Relaxed surfaces of TmSiO (P63mc)

Miller indices refer to the conventional cell with roughly a = 3.7 Å, c = 16.4 Å. A slab's termination, or an adsorbate's site, needn't be the most stable one. Unless it was free, the lattice is the bulk crystal's, which may come from another functional.

A (0001) slab (4 O, 4 Si and 4 Tm atoms), relaxed in r2SCAN with the first 4 atoms held:
12
Lattice="3.7224 0 0 -1.8612 3.2237 0 0 0 30.0207" pbc="T T F"
Tm 0 0 13.624
O 0 2.149 14.162
O 0 0 15.858
Tm 0 2.149 16.401
O 0 0 7.697
Tm 1.861 1.075 8.238
Si 0 2.149 10.426
Si 1.861 1.075 11.395
Si 1.861 1.075 18.621
Si 0 2.149 19.599
Tm 0 0 21.84
O 1.861 1.075 22.401

A (10-10) slab (16 O, 16 Si and 16 Tm atoms), relaxed in r2SCAN:
48
Lattice="3.7224 0 0 0 16.4165 0 0 0 29.2692" pbc="T T F"
Si 1.861 3.571 7.787
Si 0 4.733 8.574
Tm 0 1.422 8.881
O 0 15.692 8.858
Tm 1.861 15.076 9.757
O 1.861 0.911 9.89
Tm 1.861 6.756 9.996
O 1.861 8.9 9.966
Si 0 12.662 10.593
Si 0 3.688 10.784
Tm 0 9.532 10.834
O 0 7.263 11.002
Si 1.861 12.01 11.823
O 1.861 15.544 11.926
Tm 1.861 1.397 11.99
Si 1.861 4.559 11.955
O 0 0.842 13.018
O 0 9.077 13.024
Tm 0 14.96 12.953
Tm 0 6.795 13.101
Si 1.861 3.603 14.105
Tm 1.861 9.59 14.101
Si 1.861 12.726 14.068
O 1.861 7.338 14.164
O 0 15.546 15.105
Tm 0 1.382 15.169
Si 0 4.518 15.201
Si 0 11.812 15.164
O 1.861 0.869 16.245
Tm 1.861 15.003 16.168
Tm 1.861 6.752 16.316
O 1.861 9.051 16.251
O 0 7.336 17.343
Tm 0 9.605 17.279
Si 0 12.767 17.314
Si 0 3.802 17.447
O 1.861 15.472 18.267
Tm 1.861 1.324 18.436
Si 1.861 11.897 18.485
Si 1.861 4.454 18.676
O 0 0.692 19.303
Tm 0 14.965 19.273
O 0 9.119 19.379
Tm 0 6.868 19.512
O 1.861 7.484 20.411
Tm 1.861 9.63 20.388
Si 1.861 12.942 20.696
Si 0 11.779 21.483

A (10-11) slab (16 O, 16 Si and 16 Tm atoms), relaxed in r2SCAN with the first 19 atoms held:
48
Lattice="3.7224 0 0 1.8612 16.73 0 0 0 27.8603" pbc="T T F"
Tm 1.861 0.327 11.876
O 3.722 6.391 11.971
Tm 3.722 8.588 12.403
Tm 1.861 14.125 12.395
Si 1.861 3.457 12.49
O 1.861 16.317 12.825
Si 3.722 11.719 13.018
Si 1.861 10.554 13.884
Tm 3.722 5.449 13.977
Si 1.861 2.085 14.411
O 3.722 7.641 14.407
O 1.861 14.239 14.607
Tm 1.861 16.436 15.039
O 1.861 5.77 15.135
Tm 1.861 7.967 15.566
Tm 3.722 13.504 15.558
Si 3.722 2.836 15.654
O 3.722 15.696 15.989
Si 1.861 11.098 16.181
Si 1.861 3.637 7.836
Tm 3.722 6.465 7.935
O 3.722 8.652 8.209
O 1.861 15.641 8.422
Tm 3.722 1.052 8.804
O 1.861 6.898 8.895
Tm 1.861 9.133 9.163
Tm 3.722 14.879 9.184
Si 3.722 4.046 9.299
Si 1.861 12.288 9.551
O 1.861 0.357 9.705
Si 3.722 11.481 10.665
Tm 1.861 5.987 10.861
Si 3.722 2.747 11.244
O 1.861 8.324 11.23
O 3.722 14.875 11.404
Tm 1.861 4.848 17.222
Si 3.722 10.001 17.155
O 1.861 7.109 17.526
Si 3.722 1.786 17.732
O 3.722 13.509 17.686
O 3.722 5.314 18.186
Tm 3.722 15.687 18.27
Tm 3.722 7.394 18.612
Tm 1.861 12.81 18.565
O 1.861 14.915 18.974
Si 1.861 1.781 19.087
Si 3.722 10.567 19.538
Si 1.861 9.288 20.105

A (10-12) slab (16 O, 16 Si and 16 Tm atoms), relaxed in r2SCAN with the first 21 atoms held:
48
Lattice="3.7224 0 0 0 17.6372 0 0 0 27.1205" pbc="T T F"
Tm 1.861 2.812 11.454
Tm 0 11.631 11.454
Tm 1.861 14.608 11.469
Si 1.861 9.152 11.635
O 1.861 4.891 12.271
Si 0 7.85 12.278
O 0 13.71 12.271
Si 1.861 17.578 12.635
O 0 2.92 12.651
Tm 0 5.004 13.469
O 0 11.346 13.651
Si 1.861 15.883 14.279
Tm 0 1.634 14.455
Tm 1.861 10.452 14.455
Tm 0 13.43 14.47
Si 0 7.974 14.636
O 0 3.713 15.271
Si 1.861 6.672 15.279
O 1.861 12.532 15.271
Si 0 16.399 15.636
O 1.861 1.742 15.651
O 0 13.905 7.809
Si 1.861 0.996 8.09
Si 0 10.447 8.351
Tm 1.861 13.018 8.424
Tm 0 3.767 8.646
Tm 0 15.924 8.58
O 0 5.843 9.326
O 1.861 15.08 9.344
Si 1.861 9.617 9.361
Si 0 1.135 9.601
O 1.861 4.017 9.671
Tm 1.861 6.127 10.371
O 1.861 12.596 10.609
Si 0 17.131 11.283
Tm 1.861 3.895 16.422
O 1.861 10.045 16.558
Tm 0 9.194 17.289
Tm 1.861 0.44 17.463
Tm 1.861 12.095 17.513
Si 0 14.986 17.488
Si 1.861 6.713 17.71
O 0 11.204 18.066
O 1.861 2.696 18.275
O 0 0.794 18.477
Si 0 5.547 18.494
Si 1.861 14.752 18.821
Tm 0 2.753 19.225
